Relaxed structures from a DFT study of Al(N(CH3)2)2F adsorbed on Al-terminated γ-TiAl(110)

They can include metastable forms and reference structures, such as a clean host or a free molecule. Learned potentials proposed many of the starting structures, and made any amorphous part.

A slab (Al49C4FH12N2Ti36), relaxed in rev-vdW-DF2 with the first 48 atoms held:
104
Lattice="12.1905 0 0 -4.0635 11.2331 0 0 0 25" pbc="T T F"
Al 0 1.404 6
Al 4.064 1.404 6
Al 8.127 1.404 6
Al 0 4.212 6
Al 4.064 4.212 6
Al 8.127 4.212 6
Al 0 7.021 6
Al 4.064 7.021 6
Al 8.127 7.021 6
Al 0 9.829 6
Al 4.064 9.829 6
Al 8.127 9.829 6
Ti 2.032 0 7.404
Ti 6.095 0 7.404
Ti 10.159 0 7.404
Ti 2.032 2.808 7.404
Ti 6.095 2.808 7.404
Ti 10.159 2.808 7.404
Ti -2.032 5.617 7.404
Ti 2.032 5.617 7.404
Ti 6.095 5.617 7.404
Ti -2.032 8.425 7.404
Ti 2.032 8.425 7.404
Ti 6.095 8.425 7.404
Al 0 1.404 8.808
Al 4.064 1.404 8.808
Al 8.127 1.404 8.808
Al 0 4.212 8.808
Al 4.064 4.212 8.808
Al 8.127 4.212 8.808
Al 0 7.021 8.808
Al 4.064 7.021 8.808
Al 8.127 7.021 8.808
Al 0 9.829 8.808
Al 4.064 9.829 8.808
Al 8.127 9.829 8.808
Ti 2.032 0 10.212
Ti 6.095 0 10.212
Ti 10.159 0 10.212
Ti 2.032 2.808 10.212
Ti 6.095 2.808 10.212
Ti 10.159 2.808 10.212
Ti -2.032 5.617 10.212
Ti 2.032 5.617 10.212
Ti 6.095 5.617 10.212
Ti -2.032 8.425 10.212
Ti 2.032 8.425 10.212
Ti 6.095 8.425 10.212
Al 8.13 1.402 11.632
Al -0.009 4.207 11.62
Al 8.132 4.212 11.643
Al 0.002 7.023 11.623
Al 4.067 7.004 11.637
Al 8.124 7.027 11.627
Al -0.002 9.844 11.635
Al 4.062 9.822 11.623
Al 8.128 9.835 11.633
Al -0.005 1.407 11.651
Al 4.065 1.411 11.656
Al 4.073 4.205 11.654
Ti 2.023 5.596 13.05
Ti 10.147 5.636 13
Ti -2.007 8.44 13.029
Ti 2.022 8.413 13.023
Ti 6.08 8.42 13.03
Ti 6.106 11.232 13.037
Ti 1.999 0.022 13.096
Ti 6.112 0.003 13.055
Ti 2.003 2.8 13.085
Ti 6.149 2.814 13.091
Ti 10.133 2.8 13.073
Ti 6.137 5.605 13.088
Al -0.028 4.231 14.303
Al 0.002 7.023 14.34
Al 8.133 7.058 14.332
Al 4.051 9.784 14.327
Al 8.127 9.814 14.343
Al 8.046 1.312 14.44
Al 4.076 1.413 14.386
Al 4.077 4.204 14.378
Al 4.059 7.001 14.351
Al 0.007 9.839 14.358
Al 0.012 1.403 14.605
Al 8.167 4.269 14.574
Al 9.986 2.575 15.777
F 8.691 1.333 16.242
H -1.729 5.458 16.398
N 8.891 4.03 16.525
N 11.553 1.727 16.575
H 0.474 3.529 16.848
H 6.569 11.05 16.758
H 7.147 2.918 17.058
C 9.631 5.186 17.065
H 8.973 6.07 17.156
C 11.303 0.476 17.326
C 0.279 2.575 17.366
H 1.252 2.073 17.506
C 7.786 3.713 17.461
H -4 11.175 17.501
H 7.164 4.612 17.614
H 10.034 4.956 18.069
H 10.839 0.689 18.306
H -0.148 2.798 18.36
H 8.176 3.39 18.443

A slab (Al49C4FH12N2Ti36), relaxed in rev-vdW-DF2 with the first 48 atoms held:
104
Lattice="12.1905 0 0 -4.0635 11.2331 0 0 0 25" pbc="T T F"
Al 0 1.404 6
Al 4.064 1.404 6
Al 8.127 1.404 6
Al 0 4.212 6
Al 4.064 4.212 6
Al 8.127 4.212 6
Al 0 7.021 6
Al 4.064 7.021 6
Al 8.127 7.021 6
Al 0 9.829 6
Al 4.064 9.829 6
Al 8.127 9.829 6
Ti 2.032 0 7.404
Ti 6.095 0 7.404
Ti 10.159 0 7.404
Ti 2.032 2.808 7.404
Ti 6.095 2.808 7.404
Ti 10.159 2.808 7.404
Ti -2.032 5.617 7.404
Ti 2.032 5.617 7.404
Ti 6.095 5.617 7.404
Ti -2.032 8.425 7.404
Ti 2.032 8.425 7.404
Ti 6.095 8.425 7.404
Al 0 1.404 8.808
Al 4.064 1.404 8.808
Al 8.127 1.404 8.808
Al 0 4.212 8.808
Al 4.064 4.212 8.808
Al 8.127 4.212 8.808
Al 0 7.021 8.808
Al 4.064 7.021 8.808
Al 8.127 7.021 8.808
Al 0 9.829 8.808
Al 4.064 9.829 8.808
Al 8.127 9.829 8.808
Ti 2.032 0 10.212
Ti 6.095 0 10.212
Ti 10.159 0 10.212
Ti 2.032 2.808 10.212
Ti 6.095 2.808 10.212
Ti 10.159 2.808 10.212
Ti -2.032 5.617 10.212
Ti 2.032 5.617 10.212
Ti 6.095 5.617 10.212
Ti -2.032 8.425 10.212
Ti 2.032 8.425 10.212
Ti 6.095 8.425 10.212
Al 0.007 1.395 11.629
Al 4.056 1.392 11.629
Al 8.128 1.401 11.633
Al -0.002 4.212 11.63
Al 4.066 4.211 11.627
Al 8.126 4.212 11.633
Al -0.002 7.025 11.626
Al 4.064 7.029 11.635
Al 8.129 7.023 11.628
Al 4.064 9.824 11.643
Al -0.009 9.832 11.659
Al 8.137 9.832 11.658
Ti 2.034 2.809 13.01
Ti 6.096 2.803 13.04
Ti 10.155 2.807 13.042
Ti -2.03 5.619 13.035
Ti 2.046 5.613 13.026
Ti 6.078 5.613 13.033
Ti -2.031 8.432 13.079
Ti 2.01 8.431 13.071
Ti 6.116 8.429 13.072
Ti 2.038 11.225 13.054
Ti 6.092 11.226 13.052
Ti -2.034 11.213 13.151
Al 0.003 1.43 14.322
Al 4.062 1.425 14.321
Al 0.007 4.207 14.347
Al 8.122 4.21 14.35
Al 0.013 6.988 14.325
Al 8.115 6.987 14.324
Al 8.127 1.403 14.367
Al 4.061 4.207 14.354
Al 4.061 7.022 14.363
Al 4.064 9.825 14.395
Al 0.08 9.807 14.585
Al 8.046 9.808 14.584
Al -2.033 10.906 16.009
N -0.348 9.976 16.545
N 8.472 9.976 16.544
H -1.009 7.962 16.741
H 9.133 7.962 16.743
H 4.688 0.632 16.803
H 11.562 0.632 16.798
F 2.03 1.015 17.059
C -0.383 8.692 17.272
C 8.506 8.693 17.272
H 1.58 10.452 17.318
H 6.543 10.453 17.316
C 0.562 10.879 17.288
C 7.561 10.88 17.285
H 0.636 8.27 17.353
H 7.487 8.271 17.352
H -0.781 8.824 18.293
H 8.904 8.826 18.294
H 0.2 11.036 18.317
H 7.923 11.039 18.314

A slab (Al49C4FH12N2Ti36), relaxed in rev-vdW-DF2 with the first 48 atoms held:
104
Lattice="12.1905 0 0 -4.0635 11.2331 0 0 0 25" pbc="T T F"
Al 0 1.404 6
Al 4.064 1.404 6
Al 8.127 1.404 6
Al 0 4.212 6
Al 4.064 4.212 6
Al 8.127 4.212 6
Al 0 7.021 6
Al 4.064 7.021 6
Al 8.127 7.021 6
Al 0 9.829 6
Al 4.064 9.829 6
Al 8.127 9.829 6
Ti 2.032 0 7.404
Ti 6.095 0 7.404
Ti 10.159 0 7.404
Ti 2.032 2.808 7.404
Ti 6.095 2.808 7.404
Ti 10.159 2.808 7.404
Ti -2.032 5.617 7.404
Ti 2.032 5.617 7.404
Ti 6.095 5.617 7.404
Ti -2.032 8.425 7.404
Ti 2.032 8.425 7.404
Ti 6.095 8.425 7.404
Al 0 1.404 8.808
Al 4.064 1.404 8.808
Al 8.127 1.404 8.808
Al 0 4.212 8.808
Al 4.064 4.212 8.808
Al 8.127 4.212 8.808
Al 0 7.021 8.808
Al 4.064 7.021 8.808
Al 8.127 7.021 8.808
Al 0 9.829 8.808
Al 4.064 9.829 8.808
Al 8.127 9.829 8.808
Ti 2.032 0 10.212
Ti 6.095 0 10.212
Ti 10.159 0 10.212
Ti 2.032 2.808 10.212
Ti 6.095 2.808 10.212
Ti 10.159 2.808 10.212
Ti -2.032 5.617 10.212
Ti 2.032 5.617 10.212
Ti 6.095 5.617 10.212
Ti -2.032 8.425 10.212
Ti 2.032 8.425 10.212
Ti 6.095 8.425 10.212
Al -0.004 1.396 11.616
Al 4.066 1.414 11.63
Al 8.128 1.416 11.625
Al -0.007 4.216 11.649
Al 4.053 4.217 11.643
Al -0.006 7.015 11.648
Al 4.052 7.014 11.643
Al 0.006 9.836 11.614
Al 4.063 9.821 11.628
Al 8.122 9.817 11.629
Al 8.143 4.23 11.651
Al 8.141 7.007 11.652
Ti 6.121 0.016 13.018
Ti 2.015 2.797 13.049
Ti 10.154 2.807 13.034
Ti -2.028 8.428 13.033
Ti 2.02 8.432 13.048
Ti -2.028 11.225 13.015
Ti 6.068 11.226 13.023
Ti 6.105 2.832 13.055
Ti 1.993 5.615 13.08
Ti 6.074 5.617 13.076
Ti 6.094 8.405 13.056
Ti -1.94 5.618 13.195
Al 0.004 1.334 14.297
Al 4.065 1.413 14.345
Al 8.114 9.821 14.341
Al 0.027 9.898 14.298
Al 8.123 1.408 14.353
Al 4.032 4.208 14.381
Al 8.137 4.227 14.38
Al 4.028 7.019 14.382
Al 8.136 7.015 14.38
Al 4.057 9.825 14.355
Al 0.048 4.076 14.543
Al 0.053 7.155 14.543
Al -1.491 5.618 16.13
H 9.996 2.923 16.426
H -2.189 8.318 16.418
N -0.379 4.042 16.52
N -0.378 7.192 16.52
H 11.419 1.982 16.939
H 1.626 4.649 16.907
H 1.626 6.58 16.913
H -0.765 9.253 16.938
C 10.922 2.97 17.016
C -1.265 8.267 17.013
F 9.402 5.618 17.221
C 0.848 4.013 17.343
C 0.847 7.217 17.347
H 1.247 2.983 17.364
H 1.248 8.246 17.372
H 10.659 3.148 18.073
H -1.534 8.089 18.068
H 0.65 4.33 18.382
H 0.645 6.898 18.385
